Relaxed surfaces of Ca4Al6O13 (I-43m)

Miller indices refer to the conventional cell with roughly a = 8.8 Å. A slab's termination, or an adsorbate's site, needn't be the most stable one. Unless it was free, the lattice is the bulk crystal's, which may come from another functional.

A (110) slab (12 Al, 8 Ca and 26 O atoms), relaxed in r2SCAN with the first 28 atoms held:
46
Lattice="7.6165 0 0 -2.5388 7.1809 0 0 0 27.4577" pbc="T T F"
O 5.742 0.357 10.619
O 2.539 3.59 10.619
Ca 4.882 3.59 10.619
O -1.577 5.532 10.619
Ca 1.758 5.8 10.619
Al 6.347 0.898 12.174
Al -1.269 6.283 12.174
O 6.039 2.619 12.301
O 0.457 6.567 12.301
O 0.457 0.646 12.356
Ca 1.758 2.486 12.533
O 5.742 5.207 13.419
O 2.995 7.149 13.419
Al 3.808 0 13.729
Al -1.269 3.59 13.729
O 3.203 1.617 14.038
O 0.457 3.559 14.038
Ca 4.297 6.076 14.925
O 2.995 4.236 15.101
O 5.534 2.977 15.156
O 0.962 6.21 15.156
Al 3.808 2.693 15.284
Al 1.269 4.488 15.284
O 0 0 16.838
Ca 2.343 0 16.838
O 3.501 1.942 16.838
Ca -0.781 2.209 16.838
O 0.664 3.948 16.838
O 5.433 0.469 7.797
Al 2.844 5.969 7.893
O 1.436 5.183 8.389
O 4.352 5.259 8.363
O 0.486 0.704 8.886
Ca 1.102 3.027 8.943
Al 6.348 1.191 9.086
Al -2.079 6.211 9.141
O 6.502 2.88 9.273
O 1.424 6.471 18.184
Al 2.998 2.621 18.317
Al 1.271 4.781 18.372
Ca 3.641 6.618 18.514
O 3.025 4.295 18.571
O 6.513 1.593 19.069
O 1.814 1.669 19.095
Al 0.305 2.379 19.565
O 0.355 4.059 19.661

A (110) slab (12 Al, 8 Ca and 26 O atoms), relaxed in r2SCAN with the first 32 atoms held:
46
Lattice="7.6165 0 0 -2.5388 7.1809 0 0 0 27.4577" pbc="T T F"
O 5.433 0.469 6.547
Al 2.844 5.969 6.643
O 1.436 5.183 7.139
O 4.352 5.259 7.113
O 0.486 0.704 7.636
Ca 1.102 3.027 7.693
Al 6.348 1.191 7.836
Al -2.079 6.211 7.891
O 6.502 2.88 8.023
O 5.742 0.357 9.369
O 2.539 3.59 9.369
Ca 4.882 3.59 9.369
O -1.577 5.532 9.369
Ca 1.758 5.8 9.369
Al 6.347 0.898 10.924
Al -1.269 6.283 10.924
O 0.457 0.646 11.106
O 6.039 2.619 11.051
O 0.457 6.567 11.051
Ca 1.758 2.486 11.283
O 5.742 5.207 12.169
O 2.995 7.149 12.169
Al 3.808 0 12.479
Al -1.269 3.59 12.479
O 3.203 1.617 12.788
O 0.457 3.559 12.788
Ca 4.297 6.076 13.675
O 5.534 2.977 13.906
O 2.995 4.236 13.851
O 0.962 6.21 13.906
Al 3.808 2.693 14.034
Al 1.269 4.488 14.034
O 5.043 7.18 15.431
Ca -0.73 2.153 15.472
O 3.626 1.956 15.613
O 0.771 3.939 15.675
Ca -0.184 7.17 15.698
O 1.448 6.471 16.999
Al 3.057 2.649 17.051
Al 1.334 4.78 17.196
Ca 3.66 6.635 17.21
O 3.095 4.312 17.372
O 6.563 1.599 17.718
O 1.845 1.651 17.742
Al 0.346 2.375 18.241
O 0.439 4.036 18.486

A (110) slab with F added as an adsorbate (12 Al, 8 Ca, 1 F and 26 O atoms, net moment 1 μB), relaxed in r2SCAN with the first 32 atoms held:
47
Lattice="7.6165 0 0 -2.5388 7.1809 0 0 0 27.4577" pbc="T T F"
O 5.433 0.469 6.547
Al 2.844 5.969 6.643
O 1.436 5.183 7.139
O 4.352 5.259 7.113
O 0.486 0.704 7.636
Ca 1.102 3.027 7.693
Al 6.348 1.191 7.836
Al -2.079 6.211 7.891
O 6.502 2.88 8.023
O 5.742 0.357 9.369
O 2.539 3.59 9.369
Ca 4.882 3.59 9.369
O -1.577 5.532 9.369
Ca 1.758 5.8 9.369
Al 6.347 0.898 10.924
Al -1.269 6.283 10.924
O 0.457 0.646 11.106
O 6.039 2.619 11.051
O 0.457 6.567 11.051
Ca 1.758 2.486 11.283
O 5.742 5.207 12.169
O 2.995 7.149 12.169
Al 3.808 0 12.479
Al -1.269 3.59 12.479
O 3.203 1.617 12.788
O 0.457 3.559 12.788
Ca 4.297 6.076 13.675
O 5.534 2.977 13.906
O 2.995 4.236 13.851
O 0.962 6.21 13.906
Al 3.808 2.693 14.034
Al 1.269 4.488 14.034
O 0.314 0.38 14.906
Ca 6.767 2.221 15.543
O 3.536 2.102 15.656
O 0.975 3.76 15.678
Ca 2.419 0.035 15.774
Al 2.368 2.804 16.712
O 6.525 0.493 16.939
O 1.552 1.439 17.408
Al 0.627 4.403 17.429
O 0.62 6.099 17.502
O -0.501 3.138 17.849
O 2.381 4.121 17.837
Al -0.062 1.43 18.066
Ca 2.756 6.341 18.185
F 7.02 0.619 19.482

A (110) slab with F added as an adsorbate (12 Al, 8 Ca, 1 F and 26 O atoms, net moment 1 μB), relaxed in r2SCAN with the first 32 atoms held:
47
Lattice="7.6165 0 0 -2.5388 7.1809 0 0 0 27.4577" pbc="T T F"
O 5.433 0.469 6.547
Al 2.844 5.969 6.643
O 1.436 5.183 7.139
O 4.352 5.259 7.113
O 0.486 0.704 7.636
Ca 1.102 3.027 7.693
Al 6.348 1.191 7.836
Al -2.079 6.211 7.891
O 6.502 2.88 8.023
O 5.742 0.357 9.369
O 2.539 3.59 9.369
Ca 4.882 3.59 9.369
O -1.577 5.532 9.369
Ca 1.758 5.8 9.369
Al 6.347 0.898 10.924
Al -1.269 6.283 10.924
O 0.457 0.646 11.106
O 6.039 2.619 11.051
O 0.457 6.567 11.051
Ca 1.758 2.486 11.283
O 5.742 5.207 12.169
O 2.995 7.149 12.169
Al 3.808 0 12.479
Al -1.269 3.59 12.479
O 3.203 1.617 12.788
O 0.457 3.559 12.788
Ca 4.297 6.076 13.675
O 5.534 2.977 13.906
O 2.995 4.236 13.851
O 0.962 6.21 13.906
Al 3.808 2.693 14.034
Al 1.269 4.488 14.034
O 3.484 2.051 15.618
O 0.934 3.744 15.629
O 4.666 7.145 15.568
Ca 2.124 0.084 15.703
Ca 6.669 2.247 15.824
Al 2.332 2.834 16.627
O 0.878 6.304 17.071
Ca 3.127 6.3 17.183
O 1.353 1.583 17.299
Al 0.768 4.64 17.323
O 2.488 4.202 17.651
O 6.402 1.057 17.794
O -0.42 3.591 17.964
Al 0.133 2.008 18.51
F 0.436 1.706 20.098

A (110) slab with F added as an adsorbate (12 Al, 8 Ca, 1 F and 26 O atoms, net moment 1 μB), relaxed in r2SCAN with the first 32 atoms held:
47
Lattice="7.6165 0 0 -2.5388 7.1809 0 0 0 27.4577" pbc="T T F"
O 5.433 0.469 6.547
Al 2.844 5.969 6.643
O 1.436 5.183 7.139
O 4.352 5.259 7.113
O 0.486 0.704 7.636
Ca 1.102 3.027 7.693
Al 6.348 1.191 7.836
Al -2.079 6.211 7.891
O 6.502 2.88 8.023
O 5.742 0.357 9.369
O 2.539 3.59 9.369
Ca 4.882 3.59 9.369
O -1.577 5.532 9.369
Ca 1.758 5.8 9.369
Al 6.347 0.898 10.924
Al -1.269 6.283 10.924
O 0.457 0.646 11.106
O 6.039 2.619 11.051
O 0.457 6.567 11.051
Ca 1.758 2.486 11.283
O 5.742 5.207 12.169
O 2.995 7.149 12.169
Al 3.808 0 12.479
Al -1.269 3.59 12.479
O 3.203 1.617 12.788
O 0.457 3.559 12.788
Ca 4.297 6.076 13.675
O 5.534 2.977 13.906
O 2.995 4.236 13.851
O 0.962 6.21 13.906
Al 3.808 2.693 14.034
Al 1.269 4.488 14.034
O 0.304 4.202 15.497
O 4.05 2.007 15.718
Ca 6.664 2.254 15.68
Ca -0.405 6.716 15.684
O 4.483 7.017 15.659
O 1.419 1.593 16.351
Al 2.869 2.439 16.874
O 2.596 4.092 17.237
Al 0.825 4.417 17.19
Ca 3.078 6.28 17.346
O 0.818 6.14 17.388
Al 0.714 1.583 17.995
O -0.068 3.124 17.985
O 7.335 0.2 18.155
F 2.433 1.759 18.571

A (110) slab with F added as an adsorbate (12 Al, 8 Ca, 1 F and 26 O atoms, net moment 1 μB), relaxed in r2SCAN with the first 32 atoms held:
47
Lattice="7.6165 0 0 -2.5388 7.1809 0 0 0 27.4577" pbc="T T F"
O 5.433 0.469 6.547
Al 2.844 5.969 6.643
O 1.436 5.183 7.139
O 4.352 5.259 7.113
O 0.486 0.704 7.636
Ca 1.102 3.027 7.693
Al 6.348 1.191 7.836
Al -2.079 6.211 7.891
O 6.502 2.88 8.023
O 5.742 0.357 9.369
O 2.539 3.59 9.369
Ca 4.882 3.59 9.369
O -1.577 5.532 9.369
Ca 1.758 5.8 9.369
Al 6.347 0.898 10.924
Al -1.269 6.283 10.924
O 0.457 0.646 11.106
O 6.039 2.619 11.051
O 0.457 6.567 11.051
Ca 1.758 2.486 11.283
O 5.742 5.207 12.169
O 2.995 7.149 12.169
Al 3.808 0 12.479
Al -1.269 3.59 12.479
O 3.203 1.617 12.788
O 0.457 3.559 12.788
Ca 4.297 6.076 13.675
O 5.534 2.977 13.906
O 2.995 4.236 13.851
O 0.962 6.21 13.906
Al 3.808 2.693 14.034
Al 1.269 4.488 14.034
O 6.604 0.68 15.166
Ca 2.266 0.012 15.705
O 3.603 2.106 15.658
O 0.976 3.799 15.711
F 5.478 5.713 15.777
Ca 6.053 2.725 16.067
Al 2.405 2.886 16.615
Ca 3.384 6.479 17.041
O 1.106 6.423 17.102
O 1.57 1.574 17.41
Al 1.013 4.766 17.361
O 2.727 4.281 17.577
O 6.376 1.212 17.952
Al 0.157 2.071 18.234
O -0.103 3.76 18.225

A (110) slab with F added as an adsorbate (12 Al, 8 Ca, 1 F and 26 O atoms, net moment 0.9 μB), relaxed in r2SCAN with the first 32 atoms held:
47
Lattice="7.6165 0 0 -2.5388 7.1809 0 0 0 27.4577" pbc="T T F"
O 5.433 0.469 6.547
Al 2.844 5.969 6.643
O 1.436 5.183 7.139
O 4.352 5.259 7.113
O 0.486 0.704 7.636
Ca 1.102 3.027 7.693
Al 6.348 1.191 7.836
Al -2.079 6.211 7.891
O 6.502 2.88 8.023
O 5.742 0.357 9.369
O 2.539 3.59 9.369
Ca 4.882 3.59 9.369
O -1.577 5.532 9.369
Ca 1.758 5.8 9.369
Al 6.347 0.898 10.924
Al -1.269 6.283 10.924
O 0.457 0.646 11.106
O 6.039 2.619 11.051
O 0.457 6.567 11.051
Ca 1.758 2.486 11.283
O 5.742 5.207 12.169
O 2.995 7.149 12.169
Al 3.808 0 12.479
Al -1.269 3.59 12.479
O 3.203 1.617 12.788
O 0.457 3.559 12.788
Ca 4.297 6.076 13.675
O 5.534 2.977 13.906
O 2.995 4.236 13.851
O 0.962 6.21 13.906
Al 3.808 2.693 14.034
Al 1.269 4.488 14.034
O 3.544 1.829 15.522
O 0.648 3.925 15.559
O 7.476 0.028 15.663
Ca 6.747 2.258 15.743
Ca -0.129 7.03 15.81
Al 3.587 2.316 17.187
Al 1.335 4.216 17.159
O 1.332 5.977 17.197
O 3.089 3.968 17.392
Ca 3.601 6.281 17.408
F 5.256 1.997 17.522
O 2.487 1.179 17.916
O 0.374 3.022 18.014
Al 0.885 1.451 18.42
O 7.481 0.151 18.76

A (110) slab (12 Al, 8 Ca and 26 O atoms), relaxed in HSE06+D4 with the first 32 atoms held:
46
Lattice="7.6165 0 0 -2.5388 7.1809 0 0 0 27.4577" pbc="T T F"
O 5.433 0.469 6.547
Al 2.844 5.969 6.643
O 1.436 5.183 7.139
O 4.352 5.259 7.113
O 0.486 0.704 7.636
Ca 1.102 3.027 7.693
Al 6.348 1.191 7.836
Al -2.079 6.211 7.891
O 6.502 2.88 8.023
O 5.742 0.357 9.369
O 2.539 3.59 9.369
Ca 4.882 3.59 9.369
O -1.577 5.532 9.369
Ca 1.758 5.8 9.369
Al 6.347 0.898 10.924
Al -1.269 6.283 10.924
O 0.457 0.646 11.106
O 6.039 2.619 11.051
O 0.457 6.567 11.051
Ca 1.758 2.486 11.283
O 5.742 5.207 12.169
O 2.995 7.149 12.169
Al 3.808 0 12.479
Al -1.269 3.59 12.479
O 3.203 1.617 12.788
O 0.457 3.559 12.788
Ca 4.297 6.076 13.675
O 5.534 2.977 13.906
O 2.995 4.236 13.851
O 0.962 6.21 13.906
Al 3.808 2.693 14.034
Al 1.269 4.488 14.034
O 5.043 7.171 15.419
Ca -0.743 2.129 15.48
O 3.61 1.954 15.603
O 0.78 3.925 15.671
Ca -0.174 7.162 15.685
Al 3.028 2.663 17.023
O 1.452 6.467 16.979
Al 1.337 4.785 17.187
Ca 3.662 6.628 17.196
O 3.094 4.318 17.355
O 6.572 1.589 17.711
O 1.841 1.661 17.734
Al 0.344 2.38 18.229
O 0.435 4.04 18.47

A (110) slab with F added as an adsorbate (12 Al, 8 Ca, 1 F and 26 O atoms, net moment 1 μB), relaxed in HSE06+D4 with the first 32 atoms held:
47
Lattice="7.6165 0 0 -2.5388 7.1809 0 0 0 27.4577" pbc="T T F"
O 5.433 0.469 6.547
Al 2.844 5.969 6.643
O 1.436 5.183 7.139
O 4.352 5.259 7.113
O 0.486 0.704 7.636
Ca 1.102 3.027 7.693
Al 6.348 1.191 7.836
Al -2.079 6.211 7.891
O 6.502 2.88 8.023
O 5.742 0.357 9.369
O 2.539 3.59 9.369
Ca 4.882 3.59 9.369
O -1.577 5.532 9.369
Ca 1.758 5.8 9.369
Al 6.347 0.898 10.924
Al -1.269 6.283 10.924
O 0.457 0.646 11.106
O 6.039 2.619 11.051
O 0.457 6.567 11.051
Ca 1.758 2.486 11.283
O 5.742 5.207 12.169
O 2.995 7.149 12.169
Al 3.808 0 12.479
Al -1.269 3.59 12.479
O 3.203 1.617 12.788
O 0.457 3.559 12.788
Ca 4.297 6.076 13.675
O 5.534 2.977 13.906
O 2.995 4.236 13.851
O 0.962 6.21 13.906
Al 3.808 2.693 14.034
Al 1.269 4.488 14.034
O 0.373 0.417 14.793
Ca 6.786 2.217 15.505
O 3.529 2.095 15.645
Ca 2.433 0.038 15.75
O 0.973 3.746 15.657
Al 2.356 2.793 16.69
O 6.531 0.474 16.86
O 1.534 1.426 17.365
Al 0.618 4.384 17.402
O 0.612 6.077 17.452
O -0.514 3.118 17.799
O 2.367 4.107 17.811
Al -0.085 1.405 18.005
Ca 2.756 6.334 18.103
F 6.991 0.583 19.413
